Relaxed structures from a DFT study of interstitial F in amorphous In-Ga-Zn oxide (In:Ga:Zn = 2:2:1)

They can include metastable forms and reference structures, such as a clean host or a free molecule. Learned potentials proposed many of the starting structures, and made any amorphous part.

A periodic cell (FGa28In28O98Zn14, charge -1), relaxed in r2SCAN:
169
Lattice="12.8972 0 0 0 12.8972 0 0 0 12.8972" pbc="T T T"
O 9.457 2.359 0.082
O 10.223 5.013 0.212
Ga 8.005 3.53 0.332
O 9.215 7.888 0.449
Zn 0.98 12.387 0.38
O 7.163 10.211 0.526
O 1.94 1.065 0.723
Ga 11.24 3.507 0.697
In 5.34 1.35 0.76
O 11.811 10.741 0.826
Ga 10.64 6.72 0.906
O 4.787 12.106 0.893
Ga 10.113 11.475 1.05
Ga 4.219 4.507 1.123
O 12.831 4.659 1.076
O 12.196 7.627 1.302
O 1.955 8.72 1.48
Ga 8.208 9.001 1.513
O 7.108 0.709 1.576
O 5.842 5.369 1.627
O 2.787 5.552 1.619
In 3.257 10.733 1.617
O 4.126 2.787 1.678
Zn 6.713 11.764 1.675
Zn 0.086 9.497 1.759
O 4.615 9.105 1.899
O 10.044 0.075 2.145
O 1.333 11.318 2.093
O 8.143 3.71 2.177
O 9.428 10.213 2.176
Ga 1.214 4.833 2.347
In 8.744 1.699 2.351
Zn 2.499 1.859 2.391
O 10.867 3.034 2.476
O 10.55 6.229 2.788
In 3.061 7.437 2.763
O 7.181 8.473 2.927
O 1.314 3.209 3.112
O 12.703 0.527 3.217
Zn 9.626 4.594 3.208
Ga 12.094 7.184 3.205
Ga 5.747 9.65 3.332
Ga 6.115 5.526 3.415
O 0.883 6.275 3.446
O 12.165 9.106 3.479
O 6.702 11.226 3.509
F 4.011 10.995 3.644
Ga 1.245 12.384 3.629
Ga 11.027 0.012 3.7
O 2.758 0.493 3.84
Zn 10.299 9.788 3.83
O 4.511 6.405 3.862
In 12.424 2.585 4.026
O 7.568 1.354 4.275
O 7.439 6.201 4.438
O 2.464 8.548 4.415
O 5.929 4.026 4.51
O 10.436 11.521 4.693
O 10.708 1.46 4.799
O 9.685 8.348 4.893
Ga 6.069 2.271 4.992
Zn 7.605 12.105 4.982
In 7.652 8.197 5.085
O 5.536 9.01 5.088
In 0.536 9.253 5.11
O 0.952 11.312 5.079
O 9.108 4.094 5.15
O 11.952 4.383 5.23
O 12.465 7.331 5.361
O 2.446 4.471 5.47
In 3.91 12.627 5.479
In 0.71 5.578 5.552
O 4.406 1.863 5.717
In 8.979 2.019 5.782
O 0.628 2.099 5.761
In 3.99 5.723 5.759
Ga 3.471 9.007 5.891
Zn 2.461 2.538 5.978
In 7.285 4.947 6.134
O 7.782 10.204 6.167
O 5.985 12.346 6.233
Ga 10.512 4.498 6.331
Ga 5.877 10.415 6.413
O 3.988 10.684 6.394
In 10.859 7.976 6.517
O 8.722 0.084 6.574
O 6.948 2.492 6.707
O 11.848 9.963 6.722
In 10.561 11.877 6.732
O 3.893 7.494 6.876
O 1.707 9.265 6.895
O 7.433 7.104 7.05
O 2.514 0.06 7.076
O 5.383 5.045 7.103
In 1.008 11.527 7.143
Zn 12.322 1.964 7.198
O 10.399 6.049 7.26
O 10.284 2.899 7.372
O 1.35 6.065 7.536
O 12.223 0.016 7.616
In 5.068 3.132 7.842
Zn 5.626 7.471 7.799
In 7.105 0.412 7.925
O 8.215 4.733 8.025
O 2.946 2.913 8.071
Ga 1.523 7.843 8.071
O 5.995 9.481 8.068
O 9.661 8.374 8.236
Ga 8.827 6.565 8.253
In 8.212 9.974 8.316
O 9.968 11.152 8.564
O 5.284 1.165 8.764
O 12.876 2.839 8.834
Ga 9.044 3.305 8.795
In 1.534 4.364 8.823
O 12.686 8.007 8.818
In 3.218 0.73 8.888
In 11.526 9.785 8.873
O 0.503 11.034 9.156
O 7.113 11.629 9.199
O 8.078 1.872 9.405
Zn 5.291 10.714 9.371
O 2.577 8.495 9.462
In 12.677 0.217 9.81
O 3.122 5.641 9.812
O 5.467 7.303 9.75
O 3.648 11.655 9.819
O 5.361 3.61 9.896
O 8.416 6.593 10.099
O 1.699 0.892 10.23
O 10.974 1.377 10.198
O 10.037 4.067 10.194
O 0.008 4.978 10.244
Ga 11.739 3.213 10.282
Ga 3.709 7.33 10.355
In 2.063 10.368 10.44
O 8.025 9.284 10.513
Ga 7.018 7.715 10.613
In 6.218 1.868 10.681
In 12.611 7.098 10.659
Ga 4.027 4.392 10.811
O 11.041 9.592 10.873
Ga 9.493 5.472 11.338
In 9.361 0.922 11.418
O 5.463 10.577 11.402
O 7.348 0.342 11.546
O 2.581 3.499 11.547
O 10.75 6.872 11.458
Zn 9.606 8.496 11.491
In 7.553 11.169 11.472
O 4.423 0.926 11.672
O 0.711 9.205 11.676
O 12.833 12.111 11.662
Zn 2.429 1.589 11.885
Ga 4.264 11.957 11.859
O 1.265 6.589 11.955
O 3.643 8.214 11.992
Ga 12.172 10.446 11.963
O 12.243 3.005 12.069
In 0.892 4.534 12.155
O 7.825 5.045 12.18
O 9.527 11.822 12.244
O 4.656 5.22 12.324
O 6.516 7.616 12.385
O 2.665 11.138 12.391
O 6.405 2.837 12.601
Ga 1.915 8.111 12.665
Ga 6.326 5.878 12.802
Zn 5.337 9.123 12.856

A periodic cell (FGa28In28O98Zn14, charge -1), relaxed in HSE06:
169
Lattice="12.8972 0 0 0 12.8972 0 0 0 12.8972" pbc="T T T"
O 9.482 2.348 0.076
O 10.269 5.035 0.19
Ga 8.029 3.501 0.317
O 9.215 7.902 0.449
Zn 0.977 12.387 0.393
O 7.171 10.213 0.523
O 1.95 1.058 0.717
In 5.331 1.359 0.739
Ga 11.28 3.532 0.7
O 11.822 10.752 0.827
Ga 10.61 6.727 0.932
O 4.768 12.109 0.89
Ga 4.226 4.512 1.141
O 12.888 4.645 1.062
Ga 10.127 11.478 1.068
O 12.171 7.624 1.304
O 1.955 8.703 1.476
Ga 8.215 9.017 1.52
O 7.079 0.701 1.557
O 5.857 5.359 1.638
In 3.254 10.728 1.603
O 4.133 2.784 1.665
O 2.808 5.564 1.656
Zn 6.67 11.758 1.671
Zn 0.08 9.486 1.762
O 4.612 9.095 1.89
O 1.343 11.309 2.097
O 10.032 0.081 2.166
O 8.184 3.666 2.159
O 9.445 10.212 2.183
In 8.695 1.661 2.356
Zn 2.503 1.846 2.391
Ga 1.232 4.833 2.362
O 10.937 3.067 2.475
O 10.533 6.231 2.8
In 3.094 7.46 2.756
O 7.185 8.484 2.925
O 1.335 3.209 3.124
O 12.712 0.523 3.239
Zn 9.666 4.551 3.207
Ga 12.088 7.175 3.193
Ga 5.744 9.648 3.33
Ga 6.109 5.531 3.426
O 0.834 6.247 3.466
O 12.172 9.085 3.488
O 6.695 11.221 3.502
F 4.012 10.954 3.613
Ga 1.244 12.364 3.638
Ga 11.03 0.039 3.712
O 2.762 0.458 3.842
Zn 10.314 9.803 3.847
O 4.505 6.399 3.868
In 12.445 2.591 4.034
O 7.559 1.348 4.277
O 2.455 8.515 4.424
O 5.962 4.013 4.489
O 7.416 6.215 4.455
O 10.487 11.536 4.709
O 10.696 1.494 4.781
O 9.671 8.373 4.909
Ga 6.063 2.271 5
Zn 7.576 12.116 4.983
In 7.647 8.202 5.084
O 5.547 9.008 5.082
In 0.535 9.238 5.117
O 0.95 11.29 5.087
O 9.103 4.094 5.152
O 11.959 4.37 5.276
O 12.46 7.345 5.401
O 2.429 4.516 5.491
In 3.894 12.641 5.499
In 0.686 5.596 5.572
O 4.395 1.861 5.699
In 8.974 2.023 5.778
O 0.639 2.089 5.758
In 3.983 5.742 5.764
Ga 3.456 9.006 5.89
Zn 2.46 2.583 5.974
In 7.276 4.949 6.126
O 7.771 10.213 6.166
O 5.969 12.35 6.236
Ga 10.496 4.501 6.34
Ga 5.87 10.419 6.399
O 3.986 10.683 6.354
In 10.84 7.987 6.519
O 8.724 0.095 6.569
O 6.938 2.478 6.703
O 11.846 9.959 6.742
In 10.555 11.88 6.74
O 3.904 7.501 6.865
O 1.704 9.259 6.897
O 7.418 7.109 7.046
O 2.51 0.023 7.1
O 5.371 5.005 7.064
In 0.985 11.521 7.143
Zn 12.337 1.96 7.2
O 10.378 6.062 7.249
O 10.264 2.902 7.369
O 12.218 0.01 7.623
O 1.337 6.076 7.555
Zn 5.628 7.516 7.797
In 7.104 0.418 7.917
In 5.064 3.127 7.853
O 8.212 4.737 8.001
O 2.944 2.924 8.07
Ga 1.499 7.854 8.083
O 5.988 9.508 8.059
Ga 8.808 6.572 8.243
O 9.639 8.381 8.229
In 8.203 9.985 8.304
O 9.962 11.14 8.549
O 5.272 1.161 8.756
O 12.869 2.861 8.825
Ga 9.029 3.312 8.783
In 1.536 4.37 8.814
O 12.68 8.022 8.846
In 3.217 0.72 8.886
In 11.516 9.787 8.88
O 0.503 11.038 9.158
O 7.119 11.637 9.183
O 8.048 1.888 9.366
Zn 5.304 10.736 9.379
O 2.568 8.497 9.465
O 5.458 7.332 9.745
In 12.688 0.21 9.816
O 3.123 5.634 9.835
O 3.642 11.652 9.831
O 5.346 3.587 9.901
O 8.385 6.571 10.084
O 1.7 0.906 10.213
O 10.989 1.361 10.214
O 10.033 4.06 10.183
O 0.025 4.975 10.236
Ga 11.734 3.205 10.276
Ga 3.705 7.331 10.346
In 2.061 10.367 10.436
O 8.015 9.286 10.514
In 12.596 7.063 10.646
Ga 7.015 7.712 10.61
In 6.236 1.855 10.668
Ga 4.033 4.386 10.825
O 11.033 9.635 10.875
Ga 9.496 5.472 11.323
In 9.398 0.903 11.447
O 10.723 6.885 11.388
O 5.476 10.589 11.407
O 7.393 0.336 11.5
Zn 9.613 8.512 11.483
In 7.561 11.168 11.476
O 2.591 3.505 11.571
O 4.442 0.917 11.669
O 0.718 9.23 11.683
O 12.835 12.121 11.664
Zn 2.433 1.592 11.878
Ga 4.261 11.952 11.86
O 1.231 6.601 11.956
O 3.635 8.197 11.987
Ga 12.181 10.456 11.963
O 12.249 3.025 12.057
In 0.903 4.54 12.137
O 7.853 5.041 12.209
O 4.68 5.192 12.339
O 9.526 11.823 12.273
O 6.511 7.594 12.375
O 2.673 11.124 12.387
O 6.436 2.81 12.58
Ga 1.907 8.116 12.653
Ga 6.344 5.862 12.815
Zn 5.341 9.107 12.845
